Relaxed crystal structures

Sr7W16SbO48 (P1), relaxed in HSE06:
{"group": "P1", "cell": {"a": 11.098, "b": 11.466, "c": 10.409, "alpha": 103.76, "beta": 57.88, "gamma": 117.19}, "sites": [["Sb", "1a", 0, 1.0022, 0.9918], ["Sr", "1a", 0.8741, 0.253, 0.492], ["Sr", "1a", 0.7473, 0.4948, -0.0005], ["Sr", "1a", 0.6134, 0.7416, 0.5055], ["Sr", "1a", 0.5039, 0.0086, 0.0058], ["Sr", "1a", 0.3833, 0.2507, 0.4915], ["Sr", "1a", 0.2371, 0.5032, 0.008], ["Sr", "1a", 0.1365, 0.7614, 0.4858], ["W", "1a", 0.8011, 0.2619, 0.1644], ["W", "1a", 0.822, 0.5163, 0.3556], ["W", "1a", 0.6805, 0.5051, 0.6452], ["W", "1a", 0.7058, 0.7524, 0.8462], ["W", "1a", 0.5597, 0.7493, 0.1373], ["W", "1a", 0.5896, -0.002, 0.3432], ["W", "1a", 0.3854, -0.0165, 0.6909], ["W", "1a", 0.4353, 0.2529, 0.8462], ["W", "1a", 0.2987, 0.2454, 0.1381], ["W", "1a", 0.3257, 0.4957, 0.3368], ["W", "1a", 0.1499, 0.5068, 0.6819], ["W", "1a", 0.206, 0.7744, 0.8451], ["W", "1a", 0.0578, 0.7612, 0.1357], ["W", "1a", 0.0643, 0.0009, 0.3623], ["W", "1a", 0.9319, 0.0057, 0.6535], ["W", "1a", 0.9586, 0.2193, 0.8135], ["O", "1a", -0.0016, 0.3031, 0.0023], ["O", "1a", 0.7602, 0.1793, -0.0165], ["O", "1a", 0.8247, 0.6639, 0.3168], ["O", "1a", 0.7956, 0.0942, 0.2063], ["O", "1a", 0.8663, 0.358, 0.3127], ["O", "1a", 0.7561, 0.4107, 0.1954], ["O", "1a", 0.9018, 0.5682, 0.4993], ["O", "1a", 0.6009, 0.4402, 0.5006], ["O", "1a", 0.7033, 0.9081, 0.8241], ["O", "1a", 0.6675, 0.3452, 0.678], ["O", "1a", 0.7364, 0.5964, 0.8145], ["O", "1a", 0.638, 0.6544, 0.6855], ["O", "1a", 0.7858, 0.8242, -0.0087], ["O", "1a", 0.4816, 0.6828, -0.005], ["O", "1a", 0.5787, 0.1503, 0.2952], ["O", "1a", 0.5589, 0.5997, 0.1764], ["O", "1a", 0.6141, 0.8435, 0.3123], ["O", "1a", 0.516, 0.9016, 0.1871], ["O", "1a", 0.6168, 0.0566, 0.5095], ["O", "1a", 0.3706, 0.9414, 0.5022], ["O", "1a", 0.444, 0.4095, 0.8201], ["O", "1a", 0.433, 0.8397, 0.6806], ["O", "1a", 0.4654, 0.0898, 0.825], ["O", "1a", 0.3815, 0.159, 0.6885], ["O", "1a", 0.5191, 0.3103, -0.0109], ["O", "1a", 0.213, 0.1755, -0.0055], ["O", "1a", 0.3287, 0.6511, 0.3032], ["O", "1a", 0.2986, 0.0977, 0.179], ["O", "1a", 0.3702, 0.3476, 0.2972], ["O", "1a", 0.258, 0.3978, 0.1777], ["O", "1a", 0.3617, 0.5463, 0.511], ["O", "1a", 0.1147, 0.439, 0.5049], ["O", "1a", 0.1527, 0.9204, 0.8351], ["O", "1a", 0.1645, 0.3352, 0.6947], ["O", "1a", 0.2224, 0.5908, 0.8176], ["O", "1a", 0.1344, 0.6598, 0.6854], ["O", "1a", 0.2788, 0.8198, -0.0062], ["O", "1a", 0.9752, 0.6799, 0.0012], ["O", "1a", 0.0721, 0.1538, 0.3172], ["O", "1a", 0.05, 0.6064, 0.1858], ["O", "1a", 0.1186, 0.8574, 0.3113], ["O", "1a", 0.0134, 0.908, 0.1863], ["O", "1a", 0.1508, 0.0746, 0.5002], ["O", "1a", 0.8481, 0.9273, 0.5037], ["O", "1a", 0.9465, 0.3997, 0.8042], ["O", "1a", 0.9225, 0.8366, 0.6721], ["O", "1a", 1.0012, 0.0739, 0.8246], ["O", "1a", 0.8804, 0.1538, 0.6705]]}
